Relaxed structures from a DFT study of Mo substituting for Al at the Σ3 (112)[1-10] symmetric tilt grain boundary in CsCl-type RuAl

They can include metastable forms and reference structures, such as a clean host or a free molecule. Learned potentials proposed many of the starting structures, and made any amorphous part.

A slab (Al87MoRu88, net moment 6 μB), relaxed in r2SCAN with the first 24 atoms held:
176
Lattice="8.4373 5.1668 0 -8.4373 5.1668 0 0 0 38.54" pbc="T T F"
Al -1.054 2.571 17.3
Al 3.165 2.571 17.3
Al -1.054 7.738 17.3
Al 3.165 7.738 17.3
Ru -5.272 5.135 17.399
Ru -1.054 5.135 17.399
Ru 3.165 5.136 17.399
Ru 7.383 5.135 17.399
Al 1.055 0.956 18.665
Ru -3.163 3.521 18.657
Ru 1.055 3.522 18.657
Ru 5.274 3.521 18.657
Al -3.163 6.123 18.665
Al 1.055 6.123 18.665
Al 5.274 6.123 18.665
Ru 1.055 8.688 18.657
Ru -5.272 5.139 19.915
Ru -1.054 5.139 19.915
Ru 3.165 5.139 19.915
Ru 7.383 5.139 19.915
Al -1.054 2.576 20.02
Al 3.165 2.576 20.02
Al -1.054 7.743 20.02
Al 3.165 7.743 20.02
Al -3.185 2.544 6.521
Al 1.076 2.544 6.521
Ru -7.403 5.13 6.519
Ru 5.298 5.13 6.516
Ru -3.105 5.182 6.484
Ru 0.995 5.183 6.484
Al -3.146 7.729 6.47
Al 1.034 7.73 6.467
Ru -5.297 3.504 7.556
Ru -1.055 3.46 7.582
Ru 3.186 3.504 7.558
Al -5.274 6.081 7.633
Mo -1.054 6.05 7.554
Al 3.17 6.079 7.632
Ru -1.055 8.672 7.569
Al -1.055 0.908 7.664
Ru 1.053 1.724 8.875
Al -3.188 4.3 8.855
Al 1.079 4.299 8.856
Al 5.264 4.316 8.886
Ru -3.176 6.907 8.866
Ru 1.068 6.906 8.863
Ru 5.275 6.893 8.876
Al 1.065 9.481 8.888
Al -1.053 2.588 10.047
Al 3.148 2.618 10.036
Ru -1.055 5.182 10.012
Al -1.053 7.768 10.04
Al 3.182 7.785 10.037
Ru -5.267 5.192 10.063
Ru 3.158 5.192 10.064
Ru 7.383 5.162 10.076
Al 1.057 0.859 11.299
Ru 5.272 3.438 11.28
Ru -3.152 3.451 11.274
Ru 1.044 3.45 11.274
Al -3.159 6.026 11.292
Al 1.052 6.026 11.292
Al 5.273 6.027 11.299
Ru 1.057 8.604 11.28
Ru -1.054 1.723 12.485
Al -5.27 4.317 12.492
Al -1.055 4.307 12.508
Al 3.161 4.317 12.493
Ru -5.27 6.9 12.478
Ru -1.054 6.885 12.474
Ru 3.163 6.899 12.478
Al -1.054 9.473 12.505
Al -3.164 2.571 13.727
Al 1.056 2.571 13.728
Ru -7.382 5.16 13.728
Ru -3.165 5.16 13.725
Ru 1.055 5.16 13.726
Ru 5.272 5.159 13.728
Al -3.161 7.737 13.731
Al 1.053 7.736 13.731
Al -1.056 0.872 14.911
Ru -5.273 3.45 14.921
Ru -1.055 3.447 14.925
Ru 3.164 3.45 14.921
Al -5.275 6.042 14.908
Al -1.056 6.039 14.909
Al 3.162 6.042 14.908
Ru -1.054 8.614 14.923
Al -3.165 4.267 16.139
Al 1.055 4.267 16.139
Al 5.273 4.267 16.141
Al 1.055 9.434 16.141
Ru 1.054 1.681 16.205
Ru -3.165 6.847 16.205
Ru 1.054 6.847 16.206
Ru 5.271 6.848 16.204
Ru 1.054 1.69 21.119
Ru -3.164 6.856 21.119
Ru 1.054 6.857 21.119
Ru 5.273 6.856 21.119
Al -3.164 4.277 21.177
Al 1.054 4.277 21.177
Al 5.273 4.277 21.177
Al 1.054 9.444 21.177
Al -1.056 0.877 22.4
Ru -5.273 3.458 22.395
Ru -1.055 3.458 22.395
Ru 3.164 3.458 22.395
Al -5.275 6.044 22.4
Al -1.056 6.044 22.4
Al 3.162 6.044 22.4
Ru -1.055 8.624 22.395
Al -3.164 2.584 23.592
Al 1.055 2.584 23.592
Ru -7.383 5.172 23.595
Ru -3.164 5.172 23.595
Ru 1.054 5.172 23.595
Ru 5.273 5.172 23.595
Al -3.163 7.751 23.592
Al 1.055 7.751 23.592
Ru -1.054 1.735 24.824
Al -5.273 4.319 24.824
Al -1.054 4.318 24.824
Al 3.165 4.319 24.824
Ru -5.272 6.902 24.824
Ru -1.054 6.902 24.824
Ru 3.165 6.902 24.824
Al -1.054 9.485 24.824
Al 1.056 0.861 26.032
Ru -3.163 3.444 26.049
Ru 1.056 3.444 26.049
Ru 5.274 3.444 26.049
Al -3.163 6.028 26.032
Al 1.056 6.028 26.032
Al 5.275 6.028 26.032
Ru 1.056 8.61 26.049
Al -1.053 2.589 27.25
Al 3.166 2.589 27.251
Ru -5.272 5.167 27.255
Ru -1.053 5.167 27.255
Ru 3.165 5.167 27.255
Ru 7.384 5.167 27.255
Al -1.053 7.756 27.251
Al 3.166 7.756 27.25
Ru 1.056 1.743 28.466
Al -3.162 4.339 28.51
Al 1.056 4.338 28.51
Al 5.276 4.339 28.51
Ru -3.163 6.909 28.466
Ru 1.056 6.909 28.466
Ru 5.275 6.909 28.466
Al 1.057 9.505 28.51
Al -1.054 0.859 29.639
Al -5.272 6.027 29.639
Al -1.054 6.026 29.638
Al 3.165 6.028 29.639
Ru -5.272 3.455 29.676
Ru -1.053 3.453 29.677
Ru 3.165 3.455 29.677
Ru -1.053 8.62 29.677
Al -3.163 2.675 30.885
Al 1.057 2.675 30.885
Al -3.163 7.842 30.885
Al 1.058 7.842 30.885
Ru -7.383 5.276 31.015
Ru -3.165 5.276 31.015
Ru 1.054 5.276 31.015
Ru 5.273 5.276 31.015
Ru -1.053 1.646 32.009
Al -5.274 4.207 32.041
Al -1.056 4.208 32.041
Al 3.163 4.207 32.041
Ru -5.272 6.812 32.01
Ru -1.053 6.813 32.009
Ru 3.166 6.812 32.01
Al -1.055 9.375 32.041

A slab (Al87MoRu88, net moment 5.8 μB), relaxed in r2SCAN with the first 24 atoms held:
176
Lattice="8.4373 5.1668 0 -8.4373 5.1668 0 0 0 38.54" pbc="T T F"
Al -1.054 2.571 17.3
Al 3.165 2.571 17.3
Al -1.054 7.738 17.3
Al 3.165 7.738 17.3
Ru -5.272 5.135 17.399
Ru -1.054 5.135 17.399
Ru 3.165 5.136 17.399
Ru 7.383 5.135 17.399
Al 1.055 0.956 18.665
Ru -3.163 3.521 18.657
Ru 1.055 3.522 18.657
Ru 5.274 3.521 18.657
Al -3.163 6.123 18.665
Al 1.055 6.123 18.665
Al 5.274 6.123 18.665
Ru 1.055 8.688 18.657
Ru -5.272 5.139 19.915
Ru -1.054 5.139 19.915
Ru 3.165 5.139 19.915
Ru 7.383 5.139 19.915
Al -1.054 2.576 20.02
Al 3.165 2.576 20.02
Al -1.054 7.743 20.02
Al 3.165 7.743 20.02
Al -3.165 2.477 6.499
Al 1.054 2.477 6.499
Ru -7.38 5.082 6.529
Ru -3.161 5.082 6.528
Ru 1.057 5.082 6.529
Ru 5.276 5.082 6.529
Al -3.165 7.644 6.499
Al 1.053 7.644 6.499
Ru -5.274 3.548 7.521
Ru -1.055 3.548 7.521
Ru 3.164 3.549 7.521
Ru -1.056 8.715 7.521
Al -1.052 0.948 7.648
Al -5.27 6.115 7.648
Al -1.052 6.115 7.648
Al 3.166 6.115 7.648
Ru 1.057 1.722 8.864
Al -3.163 4.295 8.901
Al 1.056 4.295 8.901
Al 5.274 4.295 8.901
Ru -3.162 6.889 8.864
Ru 1.056 6.889 8.864
Ru 5.275 6.888 8.864
Al 1.055 9.461 8.901
Al -1.053 2.615 10.022
Al 3.166 2.615 10.022
Al -1.053 7.782 10.022
Al 3.166 7.782 10.022
Ru -5.272 5.185 10.065
Ru -1.054 5.185 10.065
Ru 3.165 5.186 10.065
Ru 7.383 5.186 10.065
Al 1.056 0.852 11.297
Ru -3.163 3.433 11.286
Ru 1.055 3.433 11.286
Ru 5.274 3.433 11.286
Al -3.163 6.019 11.297
Al 1.056 6.019 11.297
Al 5.274 6.019 11.297
Ru 1.055 8.6 11.286
Ru -1.054 1.73 12.478
Al -5.273 4.315 12.492
Al -1.054 4.315 12.492
Al 3.164 4.315 12.492
Ru -5.272 6.896 12.478
Ru -1.054 6.896 12.478
Ru 3.165 6.896 12.478
Al -1.054 9.482 12.493
Al -3.163 2.566 13.734
Al 1.056 2.566 13.734
Ru -7.383 5.157 13.729
Ru -3.164 5.157 13.729
Ru 1.054 5.157 13.729
Ru 5.273 5.157 13.729
Al -3.163 7.733 13.734
Al 1.056 7.733 13.734
Al -1.056 0.875 14.909
Ru -5.273 3.45 14.921
Ru -1.054 3.45 14.921
Ru 3.164 3.45 14.921
Al -5.275 6.041 14.909
Al -1.056 6.041 14.909
Al 3.162 6.041 14.908
Ru -1.054 8.617 14.921
Al -3.164 4.267 16.141
Al 1.054 4.267 16.141
Al 5.273 4.267 16.141
Al 1.054 9.434 16.141
Ru 1.054 1.681 16.205
Ru -3.165 6.847 16.205
Ru 1.054 6.847 16.205
Ru 5.272 6.847 16.205
Ru 1.054 1.689 21.119
Ru -3.166 6.856 21.119
Ru 1.055 6.855 21.118
Ru 5.273 6.856 21.119
Al -3.164 4.276 21.178
Al 1.054 4.276 21.177
Al 5.273 4.276 21.177
Al 1.054 9.443 21.176
Al -1.056 0.878 22.404
Ru -5.273 3.457 22.396
Ru -1.054 3.456 22.395
Ru 3.163 3.457 22.396
Al -5.275 6.044 22.401
Al -1.056 6.041 22.395
Al 3.162 6.044 22.401
Ru -1.055 8.625 22.396
Al -3.162 2.583 23.594
Al 1.054 2.582 23.594
Ru -7.383 5.17 23.593
Ru -3.165 5.17 23.596
Ru 1.055 5.171 23.595
Ru 5.272 5.171 23.594
Al -3.166 7.749 23.587
Al 1.056 7.749 23.587
Ru -1.053 1.734 24.828
Al -5.27 4.321 24.826
Al -1.054 4.315 24.826
Al 3.161 4.322 24.826
Ru -5.273 6.902 24.826
Ru -1.054 6.898 24.811
Ru 3.166 6.903 24.825
Al -1.055 9.488 24.829
Al 1.052 0.859 26.034
Ru 5.271 3.443 26.039
Al -3.16 6.029 26.034
Al 1.054 6.03 26.034
Al 5.279 6.024 26.034
Ru 1.059 8.611 26.038
Ru -3.164 3.441 26.053
Ru 1.058 3.443 26.052
Al -1.053 7.742 27.207
Al -1.052 2.586 27.255
Al 3.171 2.593 27.256
Ru -5.267 5.176 27.255
Ru -1.053 5.164 27.255
Ru 3.161 5.177 27.255
Ru 7.385 5.158 27.277
Al 3.16 7.759 27.256
Ru 1.054 1.738 28.473
Al -3.16 4.342 28.515
Al 1.055 4.342 28.514
Al 5.259 4.33 28.482
Ru -3.141 6.923 28.478
Ru 1.035 6.923 28.478
Ru 5.278 6.904 28.471
Al 1.073 9.497 28.482
Al -5.253 6.044 29.638
Al -1.053 6.025 29.64
Al 3.148 6.044 29.637
Al -1.053 0.908 29.662
Ru -5.266 3.462 29.674
Ru -1.053 3.469 29.685
Ru 3.158 3.463 29.674
Ru -1.054 8.64 29.698
Al -3.145 2.657 30.893
Al 1.04 2.657 30.895
Al -3.229 7.804 30.923
Al 1.123 7.804 30.925
Ru -7.402 5.223 31.008
Ru 5.295 5.222 31.009
Ru -3.169 5.274 31.022
Ru 1.062 5.275 31.022
Al -5.261 4.181 32.043
Al 3.154 4.181 32.043
Al -1.054 4.268 32.045
Ru -5.331 6.773 32.019
Ru 3.228 6.773 32.018
Ru -1.054 6.923 32.014
Mo -1.053 9.397 31.988
Ru -1.053 1.677 32.076
